Relaxed surfaces of TaGa3 (I4/mmm)

Miller indices refer to the conventional cell with roughly a = 3.8 Å, c = 8.7 Å. A slab's termination, or an adsorbate's site, needn't be the most stable one. Unless it was free, the lattice is the bulk crystal's, which may come from another functional.

A (112) slab (12 Ga and 4 Ta atoms), relaxed in r2SCAN:
16
Lattice="5.0951 0 0 0 5.3585 0 0 0 21.7367" pbc="T T F"
Ga 1.378 0 7.07
Ga 3.908 1.404 7.397
Ga 3.908 3.954 7.397
Ta 1.326 2.679 7.609
Ta 5.088 0 9.64
Ga 2.504 1.318 9.71
Ga 2.504 4.04 9.71
Ga 4.954 2.679 9.769
Ga 3.828 0 11.968
Ga 1.183 1.361 12.027
Ga 1.183 3.998 12.027
Ta 3.694 2.679 12.097
Ta 2.361 0 14.128
Ga 4.873 1.275 14.34
Ga 4.873 4.084 14.34
Ga 2.308 2.679 14.666

A (112) slab with H added as an adsorbate (24 Ga, 1 H and 8 Ta atoms), relaxed in r2SCAN with the first 16 atoms held:
33
Lattice="5.0951 5.3585 0 -5.0951 5.3585 0 0 0 21.7367" pbc="T T F"
Ga -3.717 5.358 5.82
Ga 1.378 5.358 5.82
Ga -1.187 1.404 6.147
Ga -1.187 3.954 6.147
Ga -1.187 6.763 6.147
Ga -1.187 9.313 6.147
Ta 1.326 2.679 6.359
Ta 1.326 8.038 6.359
Ta -0.007 5.358 8.39
Ta 5.088 5.358 8.39
Ga -0.141 2.679 8.519
Ga -2.592 4.04 8.46
Ga 2.504 4.04 8.46
Ga -2.592 6.677 8.46
Ga 2.504 6.677 8.46
Ga -0.141 8.038 8.519
Ga -1.307 5.366 10.705
Ga 3.83 5.369 10.71
Ga 1.191 6.701 10.713
Ga 1.158 1.366 10.754
Ta -1.423 2.699 10.817
Ga 1.16 4.014 10.787
Ga 1.168 9.341 10.779
Ta -1.41 8.039 10.936
Ta -2.711 5.448 12.914
Ta 2.368 5.42 12.858
Ga -0.083 6.694 12.985
Ga -0.275 1.337 13.083
Ga -0.171 9.498 13.104
Ga -0.285 4.143 13.157
Ga 2.105 2.738 13.351
Ga 2.367 8.116 13.445
H -2.356 6.522 14.395

A (112) slab with H added as an adsorbate (24 Ga, 1 H and 8 Ta atoms), relaxed in r2SCAN with the first 16 atoms held:
33
Lattice="5.0951 5.3585 0 -5.0951 5.3585 0 0 0 21.7367" pbc="T T F"
Ga -3.717 5.358 5.82
Ga 1.378 5.358 5.82
Ga -1.187 1.404 6.147
Ga -1.187 3.954 6.147
Ga -1.187 6.763 6.147
Ga -1.187 9.313 6.147
Ta 1.326 2.679 6.359
Ta 1.326 8.038 6.359
Ta -0.007 5.358 8.39
Ta 5.088 5.358 8.39
Ga -0.141 2.679 8.519
Ga -2.592 4.04 8.46
Ga 2.504 4.04 8.46
Ga -2.592 6.677 8.46
Ga 2.504 6.677 8.46
Ga -0.141 8.038 8.519
Ga -1.258 5.358 10.717
Ga 3.804 5.358 10.727
Ga 1.187 1.347 10.766
Ta -1.405 2.674 10.841
Ga 1.176 3.979 10.778
Ga 1.176 6.738 10.778
Ta -1.405 8.043 10.841
Ga 1.187 9.37 10.766
Ta -2.739 5.358 12.873
Ta 2.355 5.358 12.964
Ga -0.208 1.28 13.055
Ga -0.228 4.08 13.072
Ga -0.228 6.637 13.072
Ga -0.208 9.437 13.055
Ga 2.267 2.684 13.42
Ga 2.267 8.033 13.42
H 2.399 5.358 14.745
